Relaxed surfaces of YRuO3 (Pnma)

Miller indices refer to the conventional cell with roughly a = 5.8 Å, b = 7.5 Å, c = 5.2 Å. A slab's termination, or an adsorbate's site, needn't be the most stable one. Unless it was free, the lattice is the bulk crystal's, which may come from another functional.

A (010) slab (24 O, 8 Ru and 8 Y atoms, net moment 1.3 μB), relaxed in r2SCAN with the first 14 atoms held:
40
Lattice="5.1674 0 0 0 5.897 0 0 0 28.8693" pbc="T T F"
Ru 2.584 0 11.839
Ru 0 2.948 11.839
O 0.917 1.107 12.277
O 1.667 4.055 12.277
O 3.257 0.352 13.715
Y 2.417 2.471 13.715
O 4.494 3.3 13.715
Y 0.167 5.42 13.715
O 0.917 1.107 15.154
O 1.667 4.055 15.154
Ru 2.584 0 15.591
Ru 0 2.948 15.591
O 3.5 1.841 16.029
O 4.251 4.79 16.029
O 1.169 1.553 7.582
O 1.415 4.502 7.582
Ru 2.349 0.189 8.101
Ru 0.235 3.137 8.101
O 3.701 1.791 8.62
O 4.05 4.739 8.62
Y 4.943 0.446 9.943
Y 2.808 3.395 9.943
O 0.693 2.612 9.989
O 1.89 5.561 9.989
O 3.495 1.84 11.448
O 4.256 4.788 11.448
Y 5.008 0.492 17.442
Y 2.743 3.441 17.442
O 0.687 2.593 17.471
O 1.897 5.541 17.471
O 3.47 1.803 18.894
O 4.281 4.751 18.894
Ru 0.027 2.916 19.39
Ru 2.556 5.864 19.39
O 0.872 1.097 19.882
O 1.711 4.046 19.882
Y 2.7 2.346 20.924
Y 5.051 5.294 20.924
O 3.104 0.237 21.419
O 4.648 3.185 21.419

A (121) slab (48 O, 16 Ru and 16 Y atoms, net moment 4 μB), relaxed in r2SCAN:
80
Lattice="7.8407 0 0 -1.0295 10.804 0 0 0 25.7157" pbc="T T F"
O 5.683 2.974 7.836
O 0.714 10.449 7.766
O 1.706 4.644 7.907
O 5.826 8.297 7.995
O 3.785 6.437 8.205
Y 3.849 4.102 8.488
Ru 2.246 1.119 8.703
Y -0.264 4.038 8.664
Ru 6.147 1.33 8.833
Ru 1.907 6.417 8.785
Ru 5.696 6.576 8.814
O 4.272 0.546 8.887
O 0.308 1.905 8.891
Y 3.951 9.2 9.065
Y -0.239 9.05 9.154
O -0.124 6.468 9.297
O 1.952 8.329 9.6
O 2.914 2.681 9.901
O 5.457 4.877 9.864
O 5.88 10.389 9.854
O 2.527 5.537 10.489
O 4.868 7.731 10.486
O 0.943 10.802 10.62
O 5.971 1.968 10.713
O 0.236 3.923 10.826
Y 0.282 1.41 11.211
Y 3.938 1.249 11.37
O 3.658 9.935 11.429
Ru 2.22 3.817 11.485
Ru 6.147 3.801 11.505
O -0.268 8.464 11.477
Ru 1.702 9.173 11.474
Ru 5.632 9.242 11.539
Y 0.454 6.366 11.577
Y 4.198 6.192 11.908
O 4.207 3.729 12.175
O 6.348 5.626 12.377
O 2.454 7.542 12.502
O 1.957 2.092 12.566
O 6.37 10.72 12.709
O 1.471 4.915 13.007
O 6.913 2.739 13.15
O 5.387 8.094 13.214
O 1.493 10.01 13.339
O 4.663 1.103 13.541
Y 3.643 9.444 13.807
Y -0.454 9.269 14.138
Ru 2.724 1.031 14.211
Ru 6.65 1.015 14.231
Ru 2.209 6.394 14.176
Ru 6.139 6.463 14.242
O 0.268 7.172 14.239
Y 4.932 3.583 14.346
O 4.183 5.7 14.286
Y 0.747 3.421 14.504
O 0.793 0.909 14.89
O 2.9 2.864 15.003
O 6.898 4.833 15.096
O 2.972 7.905 15.229
O 5.314 10.099 15.227
O 5.956 2.151 15.815
O 1.961 5.247 15.861
O 2.384 10.759 15.852
O 5.888 7.307 16.115
O 0.124 9.167 16.418
Y 0.239 6.586 16.562
Y 3.89 6.436 16.651
O 0.722 2.927 16.825
O 4.598 4.286 16.829
Ru 2.723 3.502 16.883
Ru 2.145 9.06 16.902
Ru 5.933 9.218 16.931
Ru 6.624 3.712 17.013
Y 1.293 0.793 17.052
Y 5.021 0.729 17.228
O 4.055 9.199 17.511
O 2.015 7.338 17.721
O 7.164 0.188 17.809
O 3.187 1.857 17.879
O 7.127 5.187 17.949

A (001) slab (24 O, 8 Ru and 8 Y atoms), relaxed in r2SCAN:
40
Lattice="5.897 0 0 0 7.504 0 0 0 24.8844" pbc="T T F"
O 4.826 0.211 7.794
O 4.826 3.54 7.793
O 3.094 5.628 8.038
Y 0.177 1.876 8.389
Ru 2.969 3.769 8.5
Ru 2.969 7.486 8.501
Y 5.368 5.628 8.77
O 2.591 1.876 8.96
O 1.135 4.182 9.466
O 1.135 7.075 9.465
O 4.108 4.191 10.351
O 4.108 7.064 10.351
O 5.562 1.876 10.478
Y 2.506 5.628 10.975
Ru 0.039 3.764 11.165
Ru 0.039 7.492 11.165
Y 3.443 1.876 11.28
O 0.408 5.628 11.842
O 1.883 0.463 12.066
O 1.883 3.289 12.066
O 4.832 0.463 12.818
O 4.831 3.289 12.818
O 3.357 5.628 13.042
Y 0.494 1.876 13.604
Ru 2.987 3.764 13.719
Ru 2.987 7.492 13.719
Y 5.454 5.628 13.909
O 2.614 1.876 14.407
O 1.159 4.191 14.533
O 1.16 7.064 14.534
O 4.084 4.182 15.419
O 4.084 7.075 15.419
O 5.54 1.876 15.924
Y 2.419 5.628 16.114
Ru 0.021 3.769 16.384
Ru 0.021 7.486 16.383
Y 3.126 1.876 16.495
O 0.146 5.628 16.846
O 1.877 0.211 17.091
O 1.878 3.54 17.091

A (201) slab (60 O, 20 Ru and 20 Y atoms, net moment 0.1 μB), relaxed in r2SCAN with the first 36 atoms held:
100
Lattice="7.504 0 0 0 11.8989 0 0 0 27.8009" pbc="T T F"
O 4.189 1.813 11.655
O 7.067 1.813 11.655
O 4.189 8.415 12.027
O 7.067 8.415 12.027
Y 1.876 9.668 12.017
O 5.628 4.22 12.159
Y 5.628 6.435 12.468
Ru 0 0.105 12.8
Ru 3.752 0.105 12.8
O 1.876 0.864 12.828
O 5.628 11.244 12.772
Y 1.876 5.673 13.132
O 1.876 7.887 13.441
Y 5.628 2.44 13.583
O 0.437 3.693 13.573
O 3.315 3.693 13.573
O 0.437 10.295 13.945
O 3.315 10.295 13.945
Ru 0 8.298 14.081
Ru 3.752 8.298 14.081
O 4.189 6.301 14.216
O 7.067 6.301 14.216
O 4.189 1.004 14.588
O 7.067 1.004 14.588
Y 1.876 2.257 14.578
O 5.628 8.709 14.72
Y 5.628 10.924 15.029
O 5.628 3.833 15.333
Ru 0 4.593 15.361
Ru 3.752 4.593 15.361
O 1.876 5.352 15.389
Y 1.876 10.161 15.693
O 1.876 0.477 16.002
Y 5.628 6.929 16.144
O 0.437 8.182 16.134
O 3.315 8.182 16.134
O 5.689 2.596 7.33
Ru 0.082 2.715 7.547
Ru 3.757 2.825 7.473
O 1.879 3.389 7.585
O 1.788 10.63 8.158
Y 1.774 8.361 8.255
O 0.341 6.47 8.387
O 3.274 6.574 8.477
Y 5.657 5.303 8.617
Ru 0.001 11.082 8.793
Ru 3.694 11.064 8.821
O 3.489 1.135 8.885
O 0.249 1.201 8.865
O 3.988 9.172 9.099
O 7.146 9.107 9.16
Y 1.86 5.006 9.292
O 5.657 11.522 9.407
O 4.203 3.897 9.476
O 7.051 3.874 9.488
Y 5.595 1.882 9.851
O 5.593 6.709 10.197
Ru 7.496 7.43 10.231
Ru 3.735 7.459 10.261
O 1.874 8.18 10.372
Y 1.887 1.126 10.523
O 1.878 3.354 10.854
Y 5.626 9.835 10.969
O 0.456 11.114 11.042
O 3.339 11.098 11.054
O 0.428 5.774 11.335
O 3.322 5.786 11.402
Ru 0.002 3.791 11.522
Ru 3.753 3.803 11.516
O 0.492 2.897 16.517
O 3.273 2.885 16.53
Ru 3.744 0.933 16.647
Ru 0.022 0.928 16.656
O 7.04 10.839 16.792
O 4.186 10.861 16.84
O 4.147 5.523 17.1
O 7.043 5.503 17.102
Y 1.898 6.764 17.189
O 5.637 1.371 17.311
Y 5.612 3.568 17.699
O 5.659 8.415 17.792
Ru 0.007 9.136 17.898
Ru 3.789 9.172 17.913
O 1.873 9.862 17.93
Y 1.837 2.816 18.386
O 0.457 0.818 18.725
O 3.306 0.887 18.689
O 1.848 5.107 18.723
Y 5.669 11.516 18.707
O 0.336 7.453 19.019
O 3.479 7.497 19.056
O 7.248 3.645 19.259
O 3.961 3.65 19.287
Ru 3.819 5.513 19.303
Ru 7.491 5.536 19.336
Y 1.961 11.312 19.434
O 7.059 10.029 19.693
O 4.16 10.152 19.755
Y 5.568 8.254 19.918
O 5.681 6.005 19.976

A (201) slab (60 O, 20 Ru and 20 Y atoms, net moment 0.5 μB), relaxed in r2SCAN with the first 36 atoms held:
100
Lattice="7.504 0 0 0 11.8989 0 0 0 27.8009" pbc="T T F"
O 4.189 1.813 11.655
O 7.067 1.813 11.655
O 4.189 8.415 12.027
O 7.067 8.415 12.027
Y 1.876 9.668 12.017
O 5.628 4.22 12.159
Y 5.628 6.435 12.468
Ru 0 0.105 12.8
Ru 3.752 0.105 12.8
O 1.876 0.864 12.828
O 5.628 11.244 12.772
Y 1.876 5.673 13.132
O 1.876 7.887 13.441
Y 5.628 2.44 13.583
O 0.437 3.693 13.573
O 3.315 3.693 13.573
O 0.437 10.295 13.945
O 3.315 10.295 13.945
Ru 0 8.298 14.081
Ru 3.752 8.298 14.081
O 4.189 6.301 14.216
O 7.067 6.301 14.216
O 4.189 1.004 14.588
O 7.067 1.004 14.588
Y 1.876 2.257 14.578
O 5.628 8.709 14.72
Y 5.628 10.924 15.029
O 5.628 3.833 15.333
Ru 0 4.593 15.361
Ru 3.752 4.593 15.361
O 1.876 5.352 15.389
Y 1.876 10.161 15.693
O 1.876 0.477 16.002
Y 5.628 6.929 16.144
O 0.437 8.182 16.134
O 3.315 8.182 16.134
O 5.675 2.707 7.318
Ru 0.074 2.773 7.532
Ru 3.742 2.855 7.47
O 1.879 3.431 7.574
O 1.791 10.622 8.163
Y 1.772 8.356 8.257
O 0.337 6.467 8.395
O 3.268 6.576 8.484
Y 5.669 5.274 8.597
Ru 0.007 11.082 8.803
Ru 3.692 11.065 8.823
O 3.489 1.129 8.876
O 0.245 1.195 8.866
O 3.991 9.167 9.105
O 7.15 9.102 9.166
Y 1.859 5.003 9.284
O 5.654 11.518 9.411
O 4.209 3.89 9.498
O 7.056 3.869 9.505
Y 5.603 1.877 9.831
O 5.593 6.696 10.189
Ru 7.493 7.424 10.233
Ru 3.738 7.452 10.262
O 1.875 8.173 10.379
Y 1.876 1.126 10.505
O 1.879 3.353 10.86
Y 5.627 9.831 10.962
O 0.45 11.11 11.05
O 3.336 11.1 11.06
O 0.424 5.772 11.349
O 3.326 5.778 11.401
Ru 0.005 3.79 11.528
Ru 3.752 3.799 11.521
O 0.492 2.896 16.512
O 3.272 2.891 16.524
Ru 3.746 0.938 16.646
Ru 0.022 0.932 16.655
O 7.041 10.847 16.793
O 4.188 10.862 16.825
O 4.15 5.523 17.098
O 7.046 5.504 17.101
Y 1.9 6.768 17.193
O 5.638 1.377 17.31
Y 5.611 3.577 17.707
O 5.655 8.416 17.79
Ru 0 9.139 17.896
Ru 3.784 9.174 17.916
O 1.867 9.865 17.928
Y 1.847 2.823 18.388
O 0.472 0.826 18.707
O 3.32 0.878 18.687
O 1.85 5.109 18.72
Y 5.643 11.512 18.703
O 0.33 7.459 19.019
O 3.478 7.493 19.056
O 3.96 3.647 19.284
O 7.253 3.646 19.259
Ru 3.815 5.516 19.31
Ru 7.487 5.539 19.335
Y 1.964 11.308 19.434
O 7.049 10.037 19.686
O 4.146 10.154 19.765
Y 5.562 8.255 19.918
O 5.676 6.008 19.985

A (011) slab (36 O, 12 Ru and 12 Y atoms), relaxed in r2SCAN with the first 26 atoms held:
60
Lattice="5.897 0 0 0 9.1111 0 0 0 29.0816" pbc="T T F"
O 4.79 4.13 11.906
O 4.055 8.685 11.906
Ru 2.948 3.25 12.413
Ru 0 7.805 12.413
O 1.107 2.369 12.92
O 1.841 6.925 12.92
Y 2.471 0.334 13.339
Y 0.477 4.889 13.339
O 4.055 1.944 13.538
O 4.79 6.499 13.538
O 2.597 4.413 14.031
O 0.352 8.968 14.031
Ru 0 1.784 14.541
Ru 2.948 6.34 14.541
O 5.545 3.711 15.05
O 3.3 8.267 15.05
O 1.841 1.624 15.544
O 1.107 6.18 15.544
Y 3.426 3.235 15.742
Y 5.42 7.79 15.742
O 4.79 1.199 16.162
O 4.055 5.754 16.162
Ru 2.948 0.319 16.669
Ru 0 4.874 16.669
O 1.841 3.994 17.176
O 1.107 8.55 17.176
O 4.437 7.194 7.633
O 2.061 8.576 8.377
Ru 3.01 6.807 8.654
O 1.353 5.723 8.869
Y 0.122 7.775 8.987
O 4.678 0.343 9.433
Y 2.409 3.541 9.382
O 4.003 5.076 9.411
O 0.348 2.901 9.689
Ru 3.012 8.904 10.089
Ru 5.865 4.782 10.239
O 3.199 2.068 10.776
O 5.605 6.65 10.859
O 1.205 8.996 11.162
Y 5.41 1.625 11.28
O 1.805 4.602 11.296
Y 3.491 6.162 11.577
Y 0.542 1.962 17.505
O 4.753 3.522 17.786
Y 2.461 6.499 17.801
O 4.153 8.239 17.92
O 2.656 1.474 18.222
O 0.251 6.056 18.306
Ru 2.916 3.342 18.843
Ru 0.063 8.331 18.992
O 3.295 5.223 19.393
O 1.729 7.781 19.649
O 1.053 3.048 19.67
Y 5.357 4.583 19.699
Y 3.07 0.348 20.094
O 4.3 2.401 20.212
Ru 0.061 1.317 20.427
O 5.009 8.659 20.705
O 1.487 0.931 21.449

A (210) slab (96 O, 32 Ru and 32 Y atoms, net moment 8 μB), relaxed in r2SCAN with the first 60 atoms held:
160
Lattice="10.3349 0 0 0 16.1249 0 0 0 26.277" pbc="T T F"
O 0.917 2.968 11.265
O 6.084 2.968 11.265
O 1.667 11.031 11.265
O 6.835 11.031 11.265
Y 5.001 0.585 11.525
Y 10.168 0.585 11.525
Y 2.75 8.648 11.525
Y 7.918 8.648 11.525
Ru 0 6.727 11.766
Ru 5.167 6.727 11.766
Ru 2.584 14.789 11.766
Ru 7.751 14.789 11.766
Y 2.417 4.806 12.008
Y 7.584 4.806 12.008
Y 0.167 12.869 12.008
Y 5.334 12.869 12.008
O 3.5 2.423 12.268
O 8.668 2.423 12.268
O 4.251 10.485 12.268
O 9.418 10.485 12.268
O 4.494 5.11 12.78
O 9.661 5.11 12.78
O 3.257 13.172 12.78
O 8.425 13.172 12.78
O 1.667 6.725 12.957
O 6.835 6.725 12.957
O 0.917 14.787 12.957
O 6.084 14.787 12.957
Ru 0 3.235 13.138
Ru 5.167 3.235 13.138
Ru 2.584 11.297 13.138
Ru 7.751 11.297 13.138
O 4.251 7.807 13.32
O 9.418 7.807 13.32
O 3.5 15.87 13.32
O 8.668 15.87 13.32
O 0.673 1.36 13.497
O 5.841 1.36 13.497
O 1.91 9.423 13.497
O 7.078 9.423 13.497
O 1.667 4.047 14.009
O 6.835 4.047 14.009
O 0.917 12.109 14.009
O 6.084 12.109 14.009
Y 2.75 1.663 14.269
Y 7.918 1.663 14.269
Y 5.001 9.726 14.269
Y 10.168 9.726 14.269
Ru 2.584 7.805 14.511
Ru 7.751 7.805 14.511
Ru 0 15.868 14.511
Ru 5.167 15.868 14.511
Y 0.167 5.885 14.752
Y 5.334 5.885 14.752
Y 2.417 13.947 14.752
Y 7.584 13.947 14.752
O 4.251 3.501 15.012
O 9.418 3.501 15.012
O 3.5 11.564 15.012
O 8.668 11.564 15.012
O 1.308 7.043 7.682
O 1.276 15.105 7.682
O 7.564 7.146 7.945
O 3.867 7.152 7.936
O 5.355 15.209 7.945
O 9.051 15.214 7.936
O 9.493 5.269 8.055
O 3.426 13.332 8.055
Ru 0.172 0.49 8.235
Ru 2.412 8.552 8.235
O 1.568 1.829 8.567
Y 5.732 8.028 8.555
O 1.015 9.891 8.567
Y 7.187 16.091 8.555
O 6.844 2.12 8.674
Y 9.742 7.52 8.726
O 6.075 10.182 8.674
Y 3.177 15.582 8.726
Ru 7.794 5.466 8.894
Ru 5.125 13.528 8.894
Ru 2.519 6.25 9.086
Ru 0.064 14.312 9.086
Y 0.249 3.727 9.259
Y 2.335 11.789 9.259
Y 5.245 3.556 9.371
Y 7.674 11.619 9.371
O 4.223 1.408 9.515
O 9.473 1.575 9.503
O 8.696 9.47 9.515
O 3.446 9.637 9.503
O 3.106 4.057 9.801
O 9.812 12.119 9.801
O 8.481 3.999 10.079
O 6.059 5.588 10.101
O 4.438 12.061 10.079
O 6.859 13.651 10.101
O 0.95 5.646 10.291
O 1.634 13.709 10.291
Ru 2.554 2.142 10.371
Ru 7.78 2.173 10.426
Ru 0.03 10.205 10.371
Ru 5.139 10.235 10.426
O 1.986 0.251 10.725
O 7.074 0.263 10.737
O 8.66 6.717 10.663
O 0.598 8.313 10.725
O 5.845 8.326 10.737
O 4.258 14.78 10.663
O 3.421 6.625 10.796
O 9.497 14.687 10.796
O 6.007 7.896 15.455
O 6.912 15.958 15.455
O 3.239 6.239 15.557
O 8.411 6.22 15.55
O 0.913 7.838 15.589
O 4.508 14.282 15.55
O 9.679 14.302 15.557
O 1.671 15.9 15.589
Ru 2.645 4.346 15.874
Ru 7.753 4.295 15.884
Ru 5.165 12.357 15.884
Ru 10.274 12.408 15.874
O 4.177 0.887 16.014
O 8.741 8.949 16.014
O 9.433 0.704 16.178
O 1.907 2.53 16.238
O 3.485 8.766 16.178
O 0.677 10.593 16.238
O 7.213 2.39 16.306
O 5.706 10.452 16.306
O 1.069 5.09 16.706
O 1.514 13.152 16.706
O 6.086 4.909 16.767
O 6.833 12.972 16.767
Y 5.188 2.602 16.967
Y 10.138 2.818 17.048
Y 7.731 10.665 16.967
Y 2.781 10.881 17.048
Ru 7.666 0.173 17.263
Ru 5.252 8.235 17.263
Ru 2.551 1.014 17.364
Ru 0.033 9.076 17.364
O 3.726 4.466 17.518
Y 2.102 7.201 17.515
O 9.193 12.529 17.518
Y 0.482 15.264 17.515
O 8.7 4.467 17.608
O 4.219 12.529 17.608
Y 8.113 6.662 17.685
Y 4.805 14.725 17.685
Ru 4.877 5.966 18.041
Ru 8.042 14.028 18.041
O 5.999 0.536 18.074
O 6.919 8.599 18.074
O 10.072 7.377 18.197
O 2.847 15.44 18.197
O 0.892 1.269 18.292
O 1.692 9.331 18.292
O 3.984 7.485 18.756
O 8.934 15.547 18.756
